Relaxed crystal structures

Ca3SnSe4 (P4/mmm), relaxed in r2SCAN:
{"group": "P4/mmm", "cell": {"a": 4.213, "c": 11.965}, "sites": [["Ca", "1a", 0, 0, 0], ["Ca", "2h", 0.5, 0.5, 0.2493], ["Sn", "1b", 0, 0, 0.5], ["Se", "1c", 0.5, 0.5, 0], ["Se", "1d", 0.5, 0.5, 0.5], ["Se", "2g", 0, 0, 0.2477]]}

Ca3SnSe4 (R-3m), relaxed in r2SCAN:
{"group": "R-3m", "cell": {"a": 4.214, "c": 41.588}, "sites": [["Sn", "3a", 0, 0, 0], ["Ca", "3b", 0, 0, 0.5], ["Ca", "6c", 0, 0, 0.2488], ["Se", "6c", 0, 0, 0.1256], ["Se", "6c", 0, 0, 0.3769]]}

Ca3SnF2 (Cmcm), relaxed in r2SCAN:
{"group": "Cmcm", "cell": {"a": 8.976, "b": 11.615, "c": 5.262}, "sites": [["Ca", "4c", 0, 0.1114, 0.25], ["Ca", "8g", 0.2013, 0.3865, 0.25], ["Sn", "4c", 0, 0.6959, 0.25], ["F", "8e", 0.1529, 0, 0]]}

BaCaSn (Pnma), relaxed in r2SCAN:
{"group": "Pnma", "cell": {"a": 8.898, "b": 5.318, "c": 9.674}, "sites": [["Ba", "4c", 0.0207, 0.25, 0.1818], ["Ca", "4c", 0.1441, 0.25, 0.5728], ["Sn", "4c", 0.2768, 0.25, 0.8929]]}

Ca6Sn2NF (Fm-3m), relaxed in r2SCAN:
{"group": "Fm-3m", "cell": {"a": 9.78}, "sites": [["Ca", "24e", 0.241, 0, 0], ["Sn", "8c", 0.25, 0.25, 0.25], ["N", "4a", 0, 0, 0], ["F", "4b", 0.5, 0.5, 0.5]]}
